Relaxed surfaces of NiSe (R3m)

Miller indices refer to the conventional cell with roughly a = 9.9 Å, c = 3.3 Å. A slab's termination, or an adsorbate's site, needn't be the most stable one. Unless it was free, the lattice is the bulk crystal's, which may come from another functional.

A (10-10) slab with CO2H added as an adsorbate (1 C, 1 H, 18 Ni, 2 O and 18 Se atoms, net moment 0.4 μB), relaxed in r2SCAN with the first 20 atoms held:
40
Lattice="6.6757 0 0 -3.3236 9.9958 0 0 0 20.9724" pbc="T T F"
Se -0.129 4.972 5.743
Se 3.209 5.019 5.743
Se 4.673 1.593 5.847
Se 1.347 8.398 5.846
Se 1.337 1.6 5.854
Se -1.989 8.391 5.853
Ni -0.356 9.993 6.313
Ni 2.981 9.993 6.31
Ni 1.566 3.725 6.96
Ni 4.887 3.707 6.961
Ni -1.77 6.267 6.96
Ni 1.55 6.284 6.961
Se -1.116 9.994 8.625
Se 2.222 9.994 8.625
Se -0.009 3.302 8.674
Se 3.329 3.302 8.674
Se -0.008 6.69 8.674
Se 3.329 6.69 8.674
Ni 1.597 4.996 9.167
Ni 4.934 4.996 9.167
Ni 3.758 1.243 9.71
Ni 0.358 1.284 9.781
Ni 0.323 8.691 9.798
Ni 3.755 8.743 9.769
Ni 0.315 3.675 10.966
Ni 3.195 6.387 10.966
Ni 0.585 6.387 11.062
Ni 2.074 0.026 11.466
Ni 5.463 0.022 11.517
Se -1.468 5.173 11.51
Se 3.782 1.586 11.963
Se 3.75 8.407 12.038
Se 0.421 1.624 12.069
Se 1.917 4.837 12.108
Se 0.447 8.459 12.084
Ni 3.907 3.765 12.928
O 5.275 3.476 14.396
O 3.13 3.224 14.745
C 4.316 3.205 15.173
H 4.518 2.951 16.221

A (10-10) slab (18 Ni and 18 Se atoms, net moment 0.2 μB), relaxed in r2SCAN with the first 20 atoms held:
36
Lattice="6.6757 0 0 -3.3236 9.9958 0 0 0 20.9724" pbc="T T F"
Se -0.129 4.972 5.743
Se 3.209 5.019 5.743
Se 4.673 1.593 5.847
Se 1.347 8.398 5.846
Se 1.337 1.6 5.854
Se -1.989 8.391 5.853
Ni -0.356 9.993 6.313
Ni 2.981 9.993 6.31
Ni 1.566 3.725 6.96
Ni 4.887 3.707 6.961
Ni -1.77 6.267 6.96
Ni 1.55 6.284 6.961
Se -1.116 9.994 8.625
Se 2.222 9.994 8.625
Se -0.009 3.302 8.674
Se 3.329 3.302 8.674
Se -0.008 6.69 8.674
Se 3.329 6.69 8.674
Ni 1.597 4.996 9.167
Ni 4.934 4.996 9.167
Ni 0.408 1.255 9.745
Ni 0.422 8.736 9.743
Ni 3.67 1.288 9.78
Ni 3.678 8.702 9.781
Ni -0.088 3.716 11.006
Ni 3.885 3.683 11.043
Ni -0.086 6.274 11.001
Ni 3.887 6.308 11.042
Ni 2.048 0.007 11.486
Se 1.89 4.995 11.536
Ni 2.061 9.983 11.484
Se 0.35 1.615 12.013
Se 0.36 8.373 12.011
Se 3.721 1.582 12.062
Se 3.732 8.409 12.06
Se -1.456 4.998 12.365
